Monoclinic Li6YLuP4 from first principles

Li6YLuP4 was modelled from Li3YAs2 (P-3m1; itself a constructed crystal) by replacing 50% of the Y by Lu in an ordered pattern, then replacing As by P.

Method
The DFT code relaxed the cell in r2SCAN, with the DFT code's soft PAW datasets, plane waves to 500 eV, Gaussian smearing of 0.02 eV. A copy was also relaxed with the hybrid HSE06, PBEsol and the machine-learned potential PET-OMAD-S.

Computing times, on virtual CPUs of a shared AMD EPYC server
Method | k-points | One run
r2SCAN | 6×4×6 | 72 s on 1 CPU
PBEsol | 6×4×6 | 36 s on 1 CPU
r2SCAN+D3(BJ) | 6×4×6 | 39 s on 1 CPU
HSE06 | 4×2×4 | 78 s on 1 CPU
HISS | 4×2×4 | 94 s on 1 CPU
PET-OMAD-S | n/a | under 1 s on 1 CPU
One run is the wall time to compute the 12-atom cell from scratch, at fixed geometry with those k-points, plus any analysis of its bands, orbitals and charges, which differs between methods. Semilocal runs correct the energies, forces and stresses of HSE06 and HISS for a coarse k-mesh, and a single run's time leaves them out.

The formation energy's elemental references include orthorhombic P. The HSE06 k-mesh is coarse, which can put its gap about 0.1 eV off.

Structure
{"space_group": "C2/m (No. 12)", "abc_angstrom": [14.901, 4.082, 7.068], "angles": [90, 118.31, 90], "sites": [["Li", "4i", 0.2475, 0, 0.2454], ["Li", "4i", 0.1764, 0, 0.5101], ["Li", "4i", 0.6761, 0, 0.009], ["P", "4i", 0.1254, 0, 0.7952], ["P", "4i", 0.6246, 0, 0.2882], ["Lu", "2a", 0, 0, 0], ["Y", "2d", 0, 0.5, 0.5]]}

Stability
At 0 K, r2SCAN finds no imaginary vibration at the zone centre.

Properties
Property | r2SCAN | HSE06 | PBEsol | PET-OMAD-S
Band gap (eV) | 0.55 | 0.80 | 0.08 | n/a
Formation energy (eV/atom) | −1.148 | −1.133 | −1.028 | −0.995
Volume per atom (Å³) | 15.77 | 15.67 | 15.31 | 15.37
Bulk modulus (GPa) | n/a | n/a | 66 | 62
Harmonic-mean hole mass (m_e) | 0.33 | 0.31 | n/a | n/a
Shear modulus (GPa) | n/a | n/a | 57 | 50

In r2SCAN the gap is direct; the valence edge is mainly P p; the conduction edge is mainly Y d and Lu d. The hybrid HISS in a DFT program disagrees on the band gap, giving 1.09 eV.